Relaxed point defects in KInGe4Se6S4 (C2)

Each is one defect in a periodic cell, named by the atoms that it adds and removes. Nearby atoms may have rearranged, and its site needn't be the most stable one. Unless it was free, the lattice is the bulk crystal's, which may come from another functional.

K in place of one Se atom (Ge12In3K4S12Se17, charge +1), loosely relaxed in r2SCAN+rVV10:
48
Lattice="-6.0064 7.8908 0.0101 -6.0064 -7.8908 0.0101 5.9775 0 17.2085" pbc="T T T"
S -6.319 -5.522 0.484
S -2.917 -0.283 0.922
Ge -10.77 0.842 0.969
Se -8.813 2.13 1.145
Ge -1.367 -1.781 1.655
Se -5.317 -2.576 2.178
In -3.011 -3.696 2.713
Se 0.483 -0.596 2.734
K -2.526 4.29 3.101
Se -7.14 0.283 3.198
Ge -5.422 -1.136 4.015
S -3.461 -0.149 4.494
Se -3.151 -4.643 5.132
Ge -7.476 1.626 5.148
S -5.588 2.76 5.495
S -6.121 -2.515 5.64
Ge -4.06 1.265 6.128
Se -2.214 2.672 6.412
K 0.676 0.827 6.535
S -8.164 0.339 6.853
Ge -6.524 -1.13 7.344
Se -5.144 5.316 7.868
Se -4.628 0.062 8.078
In -2.989 4.043 8.54
Se -1.36 -0.041 9.074
Se -6.928 -2.416 9.225
Ge 0.481 -1.34 9.799
S 2.276 -0.056 10.198
Se -3.568 2.723 10.704
Ge -1.727 1.326 10.984
S -0.142 -2.719 11.428
S 0.002 2.645 11.432
K -5.812 0.167 11.588
Ge 1.661 1.243 11.919
Se -2.467 -5.319 12.264
S -2.395 0.028 12.687
Ge -0.645 -1.328 13.1
Se 0.714 5.284 13.684
Se 1.264 -0.128 13.811
In -3.168 -3.929 14.353
Se 4.719 0.138 14.772
Se -1.033 -2.598 15.009
Ge 0.217 6.422 15.653
S -3.995 -0.412 16.503
Se 2.25 2.73 16.575
Ge 4.005 1.194 16.765
K -0.229 0.265 16.87
S -0.625 4.953 17.097

K in place of one Se atom (Ge12In3K4S12Se17, charge -1), relaxed in r2SCAN+rVV10:
48
Lattice="-6.0064 7.8908 0.0101 -6.0064 -7.8908 0.0101 5.9775 0 17.2085" pbc="T T T"
S -6.08 -5.417 0.531
Se -8.423 2.556 0.683
S -2.753 -0.15 0.941
Ge -10.374 0.976 1.324
Ge -0.615 -0.975 1.487
K -3.577 5.144 1.652
Se -4.976 -2.628 2.216
In -2.705 -3.924 2.73
Se -7.253 -0.097 3.239
Se -0.811 -2.352 3.502
Ge -5.395 -1.332 4.061
S -3.665 0.011 4.607
Se -3.667 -5.339 4.809
Ge -7.819 1.227 5.145
S -6.146 2.633 5.632
K -0.186 0.151 5.665
S -5.917 -2.661 5.791
Ge -4.42 1.354 6.214
Se -2.541 2.725 6.446
S -8.443 -0.123 6.818
Ge -6.604 -1.275 7.39
Se -5.169 5.313 7.965
Se -4.905 0.159 8.205
In -3.051 3.986 8.667
Se -1.332 0.062 9.103
Se -0.929 5.335 9.293
Ge 0.503 -1.24 9.824
S 2.3 0.038 10.237
Se -3.583 2.665 10.85
Ge -1.689 1.322 11.09
S -0.015 -2.625 11.483
S -0.002 2.684 11.575
K -5.986 0.197 11.653
Ge 1.723 1.328 11.978
Se -2.419 -5.19 12.168
S -2.288 -0.006 12.783
Ge -0.473 -1.274 13.206
Se -5.016 -2.387 13.688
Se 1.41 -0.026 13.897
In -2.987 -3.819 14.341
Se -1.015 -7.572 14.843
Se -0.761 -2.656 15.043
Ge -5.466 -1.269 15.722
Se 2.36 2.767 16.448
S -3.667 -0.304 16.617
Ge 4.23 1.358 16.867
K -0.024 0.324 17.147
S -0.411 5.191 17.113

Ge in place of one S atom (Ge13In3K3S11Se18, charge -2), relaxed in r2SCAN+rVV10:
48
Lattice="-6.0064 7.8908 0.0101 -6.0064 -7.8908 0.0101 5.9775 0 17.2085" pbc="T T T"
K -5.575 0.075 0.105
Ge -10.194 1.084 0.469
S -2.299 0.143 0.817
Se -8.234 2.327 0.947
Ge -0.703 -1.471 1.245
Se -5.236 -2.803 2.294
Se -10.792 -0.326 2.272
In -3.006 -4.06 2.867
Se -1.167 -2.397 3.44
Se -7.277 -0.124 3.385
Ge -5.449 -1.408 4.143
S -3.693 -0.04 4.592
Se -3.624 -5.381 5.067
K -0.367 0.408 5.055
Ge -7.736 1.191 5.303
S -6.091 2.622 5.792
S -5.889 -2.733 5.891
Ge -4.36 1.307 6.251
Se -2.515 2.72 6.466
S -8.314 -0.133 7.01
Ge -6.491 -1.325 7.509
Se -5.046 5.425 7.95
Se -4.684 0.022 8.226
In -3.014 4.016 8.697
Se -1.082 0.306 9.009
Se -0.827 5.259 9.384
Ge 0.568 -1.171 9.839
S 2.366 0.046 10.41
Se -3.545 2.707 10.86
Ge -1.635 1.356 11.083
S -0.113 -2.61 11.394
K -5.891 0.182 11.519
S -0.005 2.688 11.792
Ge 1.711 1.298 12.16
Se -2.457 -5.289 12.578
S -2.442 -0.111 12.565
Ge -0.678 -1.377 13.197
Se -4.581 -2.428 13.465
Se 1.211 -0.155 13.967
Se -0.94 -7.669 14.49
In -3.166 -4.114 14.952
Se -0.821 -2.771 15.04
Ge -5.425 -1.352 15.396
S -3.513 -0.203 16.03
Ge 4.365 1.612 16.351
Ge -0.722 4.772 16.543
Se 1.278 3.414 17.022
S 0.28 -5.279 17.17

Ge in place of one S atom (Ge13In3K3S11Se18, charge -1, atomic moments summing to 0.6 μB), loosely relaxed in r2SCAN+rVV10:
48
Lattice="-6.0064 7.8908 0.0101 -6.0064 -7.8908 0.0101 5.9775 0 17.2085" pbc="T T T"
S -5.992 -5.285 0.119
K -5.723 0.047 0.089
Ge -10.325 1.192 0.483
Se -8.372 2.585 0.629
S -2.271 -0.251 0.998
Ge -6.441 6.337 1.532
Se -5.111 -2.728 2.276
Se -10.732 -0.122 2.431
In -2.899 -4.015 2.809
Se -7.24 -0.114 3.342
Se -0.95 -2.559 3.613
Ge -5.391 -1.36 4.124
S -3.626 -0.033 4.582
Se -3.59 -5.38 4.941
Ge -7.702 1.21 5.254
K -0.202 0.197 5.451
S -6.032 2.605 5.74
S -5.9 -2.701 5.84
Ge -4.318 1.29 6.251
Se -2.467 2.692 6.47
S -8.324 -0.087 6.966
Ge -6.512 -1.305 7.463
Se -5.08 5.384 7.942
Se -4.707 0.024 8.222
In -3.011 3.997 8.666
Se -1.165 0.209 9.036
Se -0.869 5.3 9.351
Ge 0.554 -1.208 9.823
S 2.348 0.044 10.345
Se -3.566 2.701 10.848
Ge -1.677 1.34 11.064
S -0.079 -2.625 11.417
K -6.094 0.306 11.457
S -0.022 2.664 11.73
Ge 1.689 1.286 12.09
Se -2.471 -5.25 12.426
S -2.376 -0.051 12.657
Ge -0.595 -1.319 13.166
Se -4.989 -2.285 13.353
Se 1.306 -0.146 13.942
In -3.233 -3.784 14.464
Se 4.811 0.227 14.623
Se -0.917 -2.688 15.009
Ge -5.624 -1.342 15.43
S -3.739 -0.145 16.032
Ge 4.172 1.388 16.689
Se 1.89 3.147 16.709
Ge -0.232 4.642 16.904

Ge in place of one Se atom (Ge13In3K3S12Se17, charge -2), loosely relaxed in r2SCAN+rVV10:
48
Lattice="-6.0064 7.8908 0.0101 -6.0064 -7.8908 0.0101 5.9775 0 17.2085" pbc="T T T"
S -5.718 5.193 0.104
K -6.307 0.066 0.349
Se -8.338 2.956 0.474
Ge -10.202 1.507 0.594
S -2.002 -0.047 1.334
Ge -6.024 6.705 1.798
Se -5.084 -2.55 2.321
Ge -4.683 -7.234 2.844
In -2.851 -3.752 2.757
Se -8.463 -0.38 3.003
Se -6.688 5.301 3.57
Ge -5.569 -1.21 4.264
Se -3.424 -5.132 4.936
S -3.38 -0.468 4.918
Ge -7.835 0.997 4.863
S -5.949 2.228 5.048
K -0.257 0.043 5.787
S -5.891 -2.824 5.961
Ge -4.299 1.125 6.103
Se -2.557 2.699 6.363
S -8.432 -0.121 6.736
Ge -6.637 -1.328 7.369
Se 0.697 -2.679 7.939
Se -5.07 0.277 8.202
In -3.078 3.98 8.531
Se -1.454 -0.033 9.06
Se -1.13 5.456 9.37
Ge 0.397 -1.316 9.791
S 2.213 -0.07 10.237
Se -3.638 2.674 10.747
Ge -1.767 1.321 10.988
S -0.035 2.66 11.408
S -0.132 -2.654 11.496
K -5.931 0.107 11.619
Ge 1.633 1.271 11.929
Se -2.444 -5.33 12.16
S -2.405 0.047 12.71
Ge -0.63 -1.262 13.168
Se -4.93 -2.572 13.733
Se 1.188 0.054 13.907
In -2.931 -4.054 14.413
Se 4.839 -0.151 14.858
Se -0.849 -2.619 15.032
Ge -5.257 -1.306 15.683
S -3.533 0.056 16.142
Se 2.457 2.422 16.464
Ge 4.44 1.212 16.789
S 0.043 -5.173 16.97

Ge in place of one K atom (Ge13In3K2S12Se18, charge +1), loosely relaxed in r2SCAN+rVV10:
48
Lattice="-6.0064 7.8908 0.0101 -6.0064 -7.8908 0.0101 5.9775 0 17.2085" pbc="T T T"
S -5.828 -5.243 0.05
S -6.126 5.169 0.226
Ge -10.214 1.201 0.567
Se -8.313 2.56 0.77
S -1.95 0.324 1.614
Se -4.96 -2.247 1.86
Ge -0.362 -1.326 1.898
Ge -4.388 0.39 1.942
Se -10.51 -0.083 2.568
In -2.945 -3.853 2.768
Se -7.29 0.191 3.016
Se -0.976 -2.502 3.779
Ge -5.824 -1.429 3.917
S -3.895 -0.245 4.35
Se -3.608 -5.09 4.973
Ge -7.777 1.362 5.096
S -6.364 -2.865 5.462
S -6.018 2.615 5.605
K 0.227 0.25 6.024
Ge -4.387 1.206 6.074
Se -2.48 2.475 6.335
S -8.451 -0.076 6.669
Ge -6.721 -1.42 7.191
Se -4.751 -0.293 7.848
Se -5.248 5.226 7.911
In -3.154 3.837 8.503
Se -1.403 -0.119 9.061
Se -0.997 5.178 9.06
Ge 0.445 -1.384 9.838
S 2.231 -0.087 10.237
Se -3.72 2.535 10.653
Ge -1.805 1.242 10.969
S -0.096 2.608 11.359
S -0.084 -2.698 11.548
K -5.965 0.112 11.812
Ge 1.6 1.257 11.922
Se -2.506 -5.299 12.178
S -2.463 -0.041 12.675
Ge -0.655 -1.287 13.191
Se 1.114 0.096 13.908
Se 0.674 5.125 13.866
In -3.072 -3.987 14.345
Se -1.05 -2.576 15.072
Se 4.557 -0.13 15.06
Ge 0.451 6.498 15.719
S -3.707 -0.204 16.132
Se 2.429 2.672 16.623
Ge 4.349 1.419 16.82

Ge in place of one K atom (Ge13In3K2S12Se18, charge +2, atomic moments summing to 0.6 μB), loosely relaxed in r2SCAN+rVV10:
48
Lattice="-6.0064 7.8908 0.0101 -6.0064 -7.8908 0.0101 5.9775 0 17.2085" pbc="T T T"
S -5.86 -5.237 0.014
S -6.094 5.154 0.156
Ge -10.227 1.214 0.539
Se -8.33 2.572 0.755
S -1.966 0.253 1.549
Ge -6.344 6.546 1.847
Se -4.985 -2.238 1.878
Ge -4.429 0.357 1.99
Se -10.486 -0.096 2.518
In -2.957 -3.836 2.766
Se -7.264 0.236 2.993
Se -0.94 -2.516 3.724
Ge -5.85 -1.426 3.938
S -3.895 -0.275 4.387
Se -3.619 -5.073 4.962
Ge -7.769 1.411 5.085
S -6.451 -2.865 5.461
S -5.984 2.643 5.59
K 0.217 0.149 5.974
Ge -4.401 1.195 6.099
Se -2.478 2.428 6.422
S -8.448 -0.027 6.657
Ge -6.749 -1.409 7.181
Se -4.77 -0.311 7.868
Se 0.677 -2.721 8.019
In -3.186 3.822 8.536
Se -1.366 -0.082 9.124
Se -1.06 5.222 9.073
Ge 0.442 -1.387 9.919
S 2.276 -0.152 10.323
Se -3.683 2.591 10.754
Ge -1.768 1.296 11.012
S -0.031 2.637 11.414
K -5.944 -0.065 11.509
S -0.069 -2.691 11.669
Ge 1.641 1.252 11.943
Se -2.441 -5.325 12.193
S -2.44 0.028 12.729
Ge -0.656 -1.221 13.238
Se 0.692 5.138 13.792
Se 1.172 0.108 13.981
In -3.086 -3.985 14.316
Se 4.604 -0.106 14.965
Se -1.189 -2.422 15.178
Ge 0.466 6.493 15.664
S -3.713 -0.152 16.052
Se 2.399 2.576 16.516
Ge 4.357 1.362 16.791

Ge in place of one In atom (Ge13In2K3S12Se18, charge -1), relaxed in r2SCAN+rVV10:
48
Lattice="-6.0064 7.8908 0.0101 -6.0064 -7.8908 0.0101 5.9775 0 17.2085" pbc="T T T"
K -6.136 0.191 0.122
S -5.997 5.2 0.052
Ge -10.226 1.341 0.33
Se -8.404 2.73 0.339
S -2.31 -0.014 1.192
Ge -0.514 -1.271 1.691
Se -5.051 -2.54 2.202
Se -10.659 0.068 2.314
Ge -2.989 -4.064 2.872
Se -7.369 0.075 3.434
Se -0.967 -2.506 3.578
Ge -5.516 -1.277 4.066
S -3.709 -0.036 4.566
Se -3.603 -5.147 5.384
Ge -7.792 1.346 5.423
K 0.146 0.194 5.631
S -6.069 -2.687 5.718
S -6.023 2.639 5.879
Ge -4.336 1.255 6.263
Se -2.425 2.577 6.482
S -8.341 -0.052 7.093
Ge -6.552 -1.343 7.422
Se -5.12 5.271 7.942
Se -4.696 -0.093 8.191
In -3.002 3.936 8.609
Se -1.227 0.018 9.015
Se -0.865 5.225 9.302
Ge 0.544 -1.318 9.816
S 2.35 -0.097 10.347
Se -3.608 2.615 10.772
Ge -1.724 1.267 10.97
S -0.036 -2.688 11.477
K -6.013 0.059 11.504
S -0.019 2.603 11.477
Ge 1.682 1.26 11.985
Se -2.437 -5.284 12.188
S -2.396 -0.081 12.617
Ge -0.591 -1.31 13.139
Se -5.192 -2.685 13.67
Se 1.187 0.018 13.941
In -3.041 -3.955 14.347
Se 4.657 -0.097 14.768
Se -0.927 -2.615 15.019
Ge -5.513 -1.362 15.561
S -3.715 -0.084 15.892
Se 2.389 2.584 16.466
Ge 4.296 1.262 16.691
S -0.014 -5.256 17.076

In in place of one S atom (Ge12In4K3S11Se18, charge +1), relaxed in r2SCAN+rVV10:
48
Lattice="-6.0064 7.8908 0.0101 -6.0064 -7.8908 0.0101 5.9775 0 17.2085" pbc="T T T"
S -6.06 -5.279 0.145
K -5.969 -0.144 0.074
Ge -10.354 1.247 0.429
Se -8.511 2.676 0.451
S -2.259 -0.212 1.224
Ge -6.336 6.547 1.23
Se -4.975 -2.594 2.208
Se -10.591 -0.165 2.301
In -2.82 -3.928 2.716
Se -6.399 4.855 2.876
Se -7.168 0.009 3.283
Ge -5.35 -1.278 4.091
S -3.553 -0.017 4.539
Se -3.483 -5.226 4.839
Ge -7.612 1.336 5.202
S -5.964 -2.643 5.737
S -5.915 2.699 5.65
K 0.206 0.194 5.804
Ge -4.231 1.335 6.195
Se -2.368 2.699 6.462
S -8.31 0.053 6.892
Ge -6.532 -1.242 7.374
Se 0.852 -2.522 7.987
Se -4.718 0.066 8.136
In -3.021 4.02 8.611
Se -1.301 0.096 9.089
Se -0.911 5.385 9.272
Ge 0.478 -1.234 9.884
S 2.268 0.037 10.398
Se -3.671 2.72 10.776
Ge -1.819 1.344 11.036
K -6.29 0.346 11.256
S -0.101 -2.616 11.537
S -0.137 2.706 11.589
Ge 1.555 1.347 12.059
Se -2.581 -5.191 12.398
S -2.508 -0.006 12.691
Ge -0.713 -1.249 13.181
Se 1.088 0.06 13.996
Se 0.433 4.997 14.2
In -3.176 -3.906 14.545
Se 4.56 0.026 14.839
Se -1.048 -2.556 15.078
S -3.832 -0.04 15.899
Ge 0.288 6.681 15.871
Ge 4.265 1.253 16.837
Se 2.453 2.757 16.851
In -0.122 3.701 16.907

In in place of one S atom (Ge12In4K3S11Se18, charge -1), relaxed in r2SCAN+rVV10:
48
Lattice="-6.0064 7.8908 0.0101 -6.0064 -7.8908 0.0101 5.9775 0 17.2085" pbc="T T T"
K -5.98 0.002 0.025
In -6.022 4.294 0.016
Ge -10.339 1.255 0.507
Se -8.38 2.667 0.776
S -2.445 0.09 1.236
Ge -0.696 -1.412 1.592
Se -5.207 -2.713 2.274
Se -10.831 -0.07 2.413
In -2.978 -3.913 2.942
Se -7.353 -0.081 3.359
Se -1.126 -2.357 3.767
Ge -5.507 -1.341 4.119
S -3.721 -0.067 4.604
Se -3.64 -5.298 5.058
Ge -7.764 1.259 5.276
K -0.056 0.239 5.595
S -6.07 2.64 5.703
S -6.018 -2.685 5.832
Ge -4.384 1.296 6.238
Se -2.493 2.653 6.426
S -8.374 -0.044 6.986
Ge -6.574 -1.288 7.471
Se -5.125 5.304 7.883
Se -4.79 0.063 8.228
In -3.02 3.974 8.607
Se -1.234 0.094 8.992
Se -0.92 5.304 9.348
Ge 0.524 -1.284 9.758
S 2.327 -0.045 10.249
Se -3.555 2.664 10.79
Ge -1.663 1.313 10.99
S -0.058 -2.673 11.393
K -5.988 0.254 11.625
S 0.018 2.651 11.559
Ge 1.715 1.262 11.953
Se -2.4 -5.3 12.157
S -2.343 -0.053 12.614
Ge -0.555 -1.32 13.104
Se -4.915 -2.356 13.423
Se 1.303 -0.079 13.866
In -3.06 -3.897 14.257
Se 4.738 -0.124 14.807
Se -0.848 -2.685 14.952
Ge -5.372 -1.447 15.607
S -3.642 0.072 15.98
Se 2.33 2.68 16.415
Ge 4.269 1.247 16.69
S -0.049 -5.272 17.194

In in place of one Se atom (Ge12In4K3S12Se17, charge +1), loosely relaxed in r2SCAN+rVV10:
48
Lattice="-6.0064 7.8908 0.0101 -6.0064 -7.8908 0.0101 5.9775 0 17.2085" pbc="T T T"
Ge -9.962 1.529 0.318
Se -8.166 3.078 0.284
S -5.441 5.304 0.553
S -1.73 0.311 1.703
Se -5.242 -2.679 2.037
Ge -6.137 6.672 2.187
In -2.893 -3.717 2.486
In -10.135 0.366 2.651
Se -7.382 0.085 3.072
Se -1.049 -2.568 3.855
Ge -5.654 -1.429 3.938
Se -3.852 -5.522 4.438
S -4.017 0.02 4.398
Ge -7.901 1.197 5.145
S -6.274 -2.749 5.592
S -6.366 2.624 5.786
K -0.531 0.055 5.977
Ge -4.627 1.251 6.172
Se -2.752 2.606 6.345
S -8.671 -0.233 6.647
Ge -6.816 -1.382 7.291
Se 0.754 -2.607 7.894
Se -5.04 -0.049 8.087
In -3.214 3.846 8.607
Se -1.464 -0.064 9.132
Se -1.069 5.188 9.154
Ge 0.443 -1.303 9.793
S 2.243 -0.016 10.15
Se -3.696 2.56 10.801
Ge -1.747 1.306 11.045
S -0.025 2.664 11.446
S -0.042 -2.69 11.46
Ge 1.688 1.291 11.881
K -5.934 -0.018 11.976
Se -2.395 -5.311 12.18
S -2.305 0.006 12.771
Ge -0.517 -1.305 13.133
Se 1.378 -0.047 13.809
Se 0.875 5.061 14.06
In -2.885 -4.074 14.426
Se -0.827 -2.601 15.023
Se 4.746 -0.343 15.229
Ge -5.233 -1.377 15.891
S -3.455 0 15.956
Se 2.619 2.514 16.63
K -0.061 0.367 16.848
S 0.262 -5.142 16.86
Ge 4.583 1.306 16.921

In in place of one Se atom (Ge12In4K3S12Se17, charge +3), loosely relaxed in r2SCAN+rVV10:
48
Lattice="-6.0064 7.8908 0.0101 -6.0064 -7.8908 0.0101 5.9775 0 17.2085" pbc="T T T"
S -5.558 5.317 0.296
Se -8.095 2.917 0.495
S -1.779 0.279 1.582
Ge -6.139 6.713 1.907
Se -4.998 -2.483 1.983
In -9.925 0.292 2.6
In -2.812 -3.637 2.68
Se -7.273 0.179 3.076
Se -0.685 -2.556 3.717
Ge -5.551 -1.371 3.948
Se -3.861 -5.544 4.395
S -4.034 0.193 4.371
Ge -7.902 1.212 5.198
S -6.2 -2.758 5.51
S -6.437 2.677 5.882
Ge -4.617 1.361 6.208
K -0.461 0.124 6.268
Se -2.732 2.672 6.429
S -8.675 -0.307 6.599
Ge -6.79 -1.436 7.247
Se 0.744 -2.666 7.999
Se -5.014 -0.084 8.018
In -3.204 3.832 8.736
Se -0.974 5.117 9.106
Se -1.595 -0.229 9.325
Ge 0.372 -1.411 9.919
S 2.149 -0.066 10.197
Se -3.739 2.529 10.906
Ge -1.823 1.234 11.174
K -6.202 -0.036 11.366
S -0.1 2.596 11.537
S -0.035 -2.778 11.631
Ge 1.634 1.248 11.924
Se -2.451 -5.33 12.157
S -2.346 -0.07 12.927
Ge -0.535 -1.355 13.255
Se 0.836 5.121 13.85
Se 1.366 -0.089 13.87
In -2.963 -4.075 14.341
Se 4.792 -0.094 14.978
Se -0.993 -2.599 15.186
Ge -5.347 -1.348 15.651
S -3.434 -0.106 16.101
Se 2.588 2.624 16.652
Ge 4.474 1.319 16.818
K 0.206 0.227 16.981
S 0.171 -5.072 17.09
Ge -3.995 1.701 17.164

In in place of one Se atom (Ge12In4K3S12Se17, charge -1), loosely relaxed in r2SCAN+rVV10:
48
Lattice="-6.0064 7.8908 0.0101 -6.0064 -7.8908 0.0101 5.9775 0 17.2085" pbc="T T T"
S -5.956 -5.501 0.401
Se -8.391 2.629 0.398
S -2.641 -0.205 0.948
Ge -10.149 0.984 0.874
Ge -0.552 -1.107 1.521
Se -5.131 -2.648 2.143
In -2.866 -3.96 2.507
Se -7.119 0.091 3.175
In -10.241 -0.398 3.325
Se -1.004 -2.534 3.446
Ge -5.389 -1.321 4.001
S -3.682 0.066 4.536
Se -3.71 -5.458 4.606
Ge -7.747 1.306 5.128
S -5.932 -2.621 5.736
S -6.125 2.736 5.663
K -0.745 -0.354 5.919
Ge -4.414 1.398 6.179
Se -2.495 2.702 6.43
S -8.408 -0.06 6.773
Ge -6.589 -1.234 7.353
Se -5.148 5.256 7.995
Se -4.871 0.179 8.161
In -2.993 3.96 8.648
Se -1.389 -0.078 9.183
Se -0.909 5.373 9.255
Ge 0.52 -1.305 9.858
S 2.31 -0.012 10.213
Se -3.545 2.661 10.842
Ge -1.681 1.284 11.108
S 0.014 -2.675 11.53
S 0.032 2.637 11.486
K -5.874 0.219 11.707
Ge 1.751 1.292 11.952
Se -2.403 -5.214 12.148
S -2.262 0.011 12.842
Ge -0.468 -1.302 13.228
Se -5.059 -2.521 13.631
Se 1.429 -0.049 13.878
In -2.983 -3.873 14.356
Se 4.898 0.197 14.773
Se -0.772 -2.667 15.063
Ge -5.477 -1.333 15.621
S -3.632 -0.235 16.204
Se 2.465 2.772 16.519
Ge 4.275 1.295 16.821
K 0.108 0.324 17.097
S -0.278 5.157 17.107

In in place of one Se atom (Ge12In4K3S12Se17, charge +2, atomic moments summing to 0.6 μB), loosely relaxed in r2SCAN+rVV10:
48
Lattice="-6.0064 7.8908 0.0101 -6.0064 -7.8908 0.0101 5.9775 0 17.2085" pbc="T T T"
Ge -9.955 1.595 0.207
Se -8.129 3.064 0.341
S -5.515 5.299 0.422
S -1.755 0.302 1.633
Se -5.118 -2.556 2.009
Ge -6.149 6.687 2.04
In -2.845 -3.677 2.562
In -10.06 0.355 2.608
Se -7.353 0.139 3.067
Se -0.868 -2.559 3.798
Ge -5.614 -1.377 3.939
Se -3.865 -5.528 4.41
S -4.036 0.134 4.379
Ge -7.915 1.199 5.171
S -6.248 -2.733 5.546
S -6.438 2.655 5.873
K -0.563 0.068 6.122
Ge -4.647 1.315 6.192
Se -2.767 2.647 6.402
S -8.694 -0.276 6.621
Ge -6.814 -1.394 7.269
Se 0.747 -2.632 7.947
Se -5.039 -0.056 8.062
In -3.213 3.844 8.69
Se -1.024 5.163 9.13
Se -1.534 -0.126 9.239
Ge 0.397 -1.353 9.852
S 2.204 -0.066 10.168
Se -3.687 2.578 10.899
Ge -1.763 1.283 11.129
S -0.065 -2.747 11.527
S -0.026 2.622 11.507
K -5.96 -0.06 11.67
Ge 1.681 1.236 11.904
Se -2.401 -5.358 12.173
S -2.311 -0.032 12.858
Ge -0.519 -1.348 13.187
Se 1.393 -0.109 13.839
Se 0.86 5.082 13.951
In -2.926 -4.094 14.369
Se -0.908 -2.614 15.104
Se 4.783 -0.234 15.098
Ge -5.271 -1.372 15.774
S -3.427 -0.068 16.036
Se 2.608 2.559 16.626
S 0.232 -5.105 16.921
K 0.059 0.319 16.908
Ge 4.544 1.312 16.858

In in place of one Ge atom (Ge11In4K3S12Se18, charge -1), relaxed in r2SCAN+rVV10:
48
Lattice="-6.0064 7.8908 0.0101 -6.0064 -7.8908 0.0101 5.9775 0 17.2085" pbc="T T T"
S -5.717 5.34 0.228
In -10.264 1.557 0.45
Se -8.13 2.897 0.678
S -2.328 -0.075 1.237
Ge -0.419 -1.139 1.804
Se -5.077 -2.687 2.3
Se -10.812 0.309 2.651
In -2.797 -3.861 2.838
Se -7.321 -0.154 3.384
Se -0.84 -2.428 3.703
Ge -5.445 -1.366 4.159
S -3.635 -0.138 4.67
Se -3.507 -5.199 4.996
Ge -7.71 1.264 5.247
S -5.973 2.602 5.631
K 0.051 0.282 5.72
S -5.979 -2.681 5.893
Ge -4.31 1.273 6.253
Se -2.436 2.656 6.419
S -8.361 0.011 6.983
Ge -6.573 -1.245 7.486
Se -5.129 5.28 7.81
Se -4.82 0.128 8.273
In -3.013 3.991 8.572
Se -1.283 0.032 8.919
Se -0.949 5.348 9.362
Ge 0.48 -1.333 9.693
S 2.295 -0.142 10.232
Se -3.58 2.662 10.741
Ge -1.725 1.265 10.905
S -0.151 -2.749 11.287
S -0.008 2.57 11.435
K -5.832 0.118 11.788
Ge 1.659 1.17 11.921
Se -2.466 -5.387 12.181
S -2.423 -0.11 12.522
Ge -0.651 -1.419 13.011
Se 1.169 -0.149 13.825
Se 0.783 5.189 13.765
In -3.11 -4.066 14.352
Se -0.898 -2.797 14.866
Se 4.729 -0.101 14.882
Ge -5.369 -1.289 15.649
S -3.592 -0.008 15.877
Se 2.172 2.365 16.351
Ge 4.205 1.285 16.761
S -0.324 -5.046 17.181
K -0.384 -0.051 17.182

One K vacancy (Ge24In6K5S24Se36, charge -1), relaxed in r2SCAN+rVV10:
95
Lattice="-12.0224 -7.8908 5.7597 -12.0224 7.8908 5.7597 -11.9935 0 -11.4589" pbc="T T T"
S -14.348 -0.034 -10.273
Se -10.742 0.016 -9.022
Ge -17.468 -1.3 -7.386
S -15.665 -0.045 -6.909
Se -21.63 2.593 -6.438
Ge -19.746 1.264 -6.194
S -17.996 -2.678 -5.717
K -12.019 0.136 -5.715
S -18.032 2.616 -5.717
Ge -22.317 -6.592 -5.21
Ge -16.32 1.285 -5.24
Se -20.431 -5.257 -4.97
Se -14.439 2.648 -5.037
S -20.37 -0.082 -4.527
S -8.347 -0.05 -4.54
Ge -18.563 -1.297 -4.057
Ge -24.573 6.597 -4.036
Se -23.108 -2.557 -3.533
Se -11.129 -2.595 -3.495
Se -17.134 5.299 -3.53
Se -28.738 -0.021 -3.254
Se -16.741 0.002 -3.289
Se -4.733 0.009 -3.298
In -15.008 3.962 -2.867
In -21.04 -3.911 -2.815
In -27.04 3.932 -2.839
Se -25.203 0.148 -2.451
Se -13.283 0.013 -2.411
Se -18.884 -2.614 -2.168
Se -30.91 -2.598 -2.119
Se -24.934 5.3 -2.149
Ge -23.463 -1.239 -1.664
Ge -11.471 -1.278 -1.612
Ge -17.471 6.593 -1.634
S -9.668 -0.029 -1.152
S -21.64 -0.028 -1.13
Se -15.609 2.655 -0.7
Se -21.605 -5.25 -0.647
Se -27.587 2.666 -0.632
Ge -25.705 1.301 -0.455
Ge -13.728 1.302 -0.461
Ge -19.725 -6.6 -0.449
S -18.018 -5.256 0.032
S -24.033 -2.633 -0.005
K -18.018 0.127 0.029
K -30.005 0.159 0.037
K -6.034 0.159 0.021
S -12.025 2.656 -0.02
S -18.019 5.214 0.03
S -12.01 -2.631 0.071
S -24.014 2.655 0.085
Ge -16.311 -6.6 0.512
Ge -22.311 1.302 0.528
Ge -10.335 1.301 0.521
Se -14.43 -5.251 0.711
Se -8.453 2.666 0.698
Se -20.43 2.654 0.763
S -26.371 -0.027 1.219
S -14.401 -0.025 1.197
Ge -24.569 -1.278 1.678
Ge -12.577 -1.236 1.729
Ge -18.566 6.592 1.695
Se -17.151 -2.612 2.224
Se -5.128 -2.597 2.183
Se -11.109 5.296 2.218
Se -22.756 0.012 2.477
Se -10.834 0.148 2.517
In -14.999 -3.911 2.877
In -8.999 3.933 2.905
In -21.03 3.962 2.929
Se -7.301 -0.016 3.311
Se -31.303 0.011 3.359
Se -19.293 0.005 3.351
Se -24.91 -2.595 3.562
Se -12.931 -2.556 3.597
Se -18.903 5.297 3.59
Ge -17.472 -1.299 4.115
Ge -11.471 6.595 4.102
S -15.668 -0.082 4.592
S -27.691 -0.05 4.603
Se -15.61 -5.256 5.033
Se -21.598 2.649 5.1
Ge -13.725 -6.593 5.275
Ge -19.717 1.286 5.302
S -12.025 -5.242 5.761
S -18.042 -2.678 5.775
K -24.012 0.135 5.784
S -18.004 2.614 5.782
S -12.028 5.217 5.762
Ge -16.286 1.267 6.258
Se -14.401 2.593 6.506
S -20.371 -0.045 6.971
Ge -18.572 -1.305 7.447
Se -25.301 0.014 9.088
S -21.695 -0.038 10.342
